Relaxed crystal structures

Ru2TaAl (Fm-3m), relaxed in r2SCAN:
{"group": "Fm-3m", "cell": {"a": 6.147}, "sites": [["Ru", "8c", 0.25, 0.25, 0.25], ["Ta", "4b", 0.5, 0.5, 0.5], ["Al", "4a", 0, 0, 0]]}

Ru2NbAl (Fm-3m), relaxed in r2SCAN:
{"group": "Fm-3m", "cell": {"a": 6.154}, "sites": [["Ru", "8c", 0.25, 0.25, 0.25], ["Nb", "4b", 0.5, 0.5, 0.5], ["Al", "4a", 0, 0, 0]]}

TlAlAs2 (I-42d), relaxed in r2SCAN:
{"group": "I-42d", "cell": {"a": 5.961, "c": 11.846}, "sites": [["Tl", "4a", 0, 0, 0], ["Al", "4b", 0, 0, 0.5], ["As", "8d", 0.2849, 0.25, 0.125]]}

ScCo2Al (Fm-3m), relaxed in r2SCAN:
{"group": "Fm-3m", "cell": {"a": 5.948}, "sites": [["Co", "8c", 0.25, 0.25, 0.25], ["Sc", "4b", 0.5, 0.5, 0.5], ["Al", "4a", 0, 0, 0]]}

Ru2AlAs (P21), relaxed in r2SCAN:
{"group": "P2_1", "cell": {"a": 4.924, "b": 4.836, "c": 4.772, "beta": 87.76}, "sites": [["Ru", "2a", 0.1241, 0.131, 0.8869], ["Ru", "2a", 0.3691, 0.8646, 0.367], ["Al", "2a", 0.8415, 0.842, 0.5844], ["As", "2a", 0.677, 0.1711, 0.1061]]}

Fe2NbAl (Fm-3m), relaxed in r2SCAN:
{"group": "Fm-3m", "cell": {"a": 5.875}, "sites": [["Fe", "8c", 0.25, 0.25, 0.25], ["Nb", "4b", 0.5, 0.5, 0.5], ["Al", "4a", 0, 0, 0]]}

Os2TaAl (Fm-3m), relaxed in r2SCAN:
{"group": "Fm-3m", "cell": {"a": 6.188}, "sites": [["Os", "8c", 0.25, 0.25, 0.25], ["Ta", "4b", 0.5, 0.5, 0.5], ["Al", "4a", 0, 0, 0]]}

Ru2TaAl (Fm-3m), relaxed in r2SCANh:
{"group": "Fm-3m", "cell": {"a": 6.131}, "sites": [["Ru", "8c", 0.25, 0.25, 0.25], ["Ta", "4b", 0.5, 0.5, 0.5], ["Al", "4a", 0, 0, 0]]}

InAlAs2 (P-4m2), relaxed in r2SCAN:
{"group": "P-4m2", "cell": {"a": 4.16, "c": 53.161}, "sites": [["In", "1a", 0, 0, 0], ["In", "2f", 0.5, 0.5, 0.0597], ["In", "2e", 0, 0, 0.1193], ["In", "2f", 0.5, 0.5, 0.179], ["In", "2e", 0, 0, 0.2386], ["Al", "2f", 0.5, 0.5, 0.294], ["Al", "2e", 0, 0, 0.3456], ["Al", "2f", 0.5, 0.5, 0.397], ["Al", "2e", 0, 0, 0.4485], ["Al", "1c", 0.5, 0.5, 0.5], ["As", "2g", 0, 0.5, 0.0298], ["As", "2g", 0, 0.5, 0.9105], ["As", "2g", 0, 0.5, 0.1492], ["As", "2g", 0, 0.5, 0.7912], ["As", "2g", 0, 0.5, 0.2687], ["As", "2g", 0, 0.5, 0.6802], ["As", "2g", 0, 0.5, 0.3713], ["As", "2g", 0, 0.5, 0.5772], ["As", "2g", 0, 0.5, 0.4743]]}

InAlAs2 (I-42d), relaxed in r2SCAN:
{"group": "I-42d", "cell": {"a": 5.89, "c": 11.732}, "sites": [["In", "4a", 0, 0, 0], ["Al", "4b", 0, 0, 0.5], ["As", "8d", 0.2762, 0.25, 0.125]]}

InAlAs2 (Pna21), relaxed in r2SCAN:
{"group": "Pna2_1", "cell": {"a": 7.176, "b": 8.309, "c": 6.829}, "sites": [["In", "4a", 0.0868, 0.624, 0], ["Al", "4a", 0.0797, 0.1255, -0.0008], ["As", "4a", 0.0711, 0.1133, 0.3599], ["As", "4a", 0.0949, 0.637, 0.3873]]}
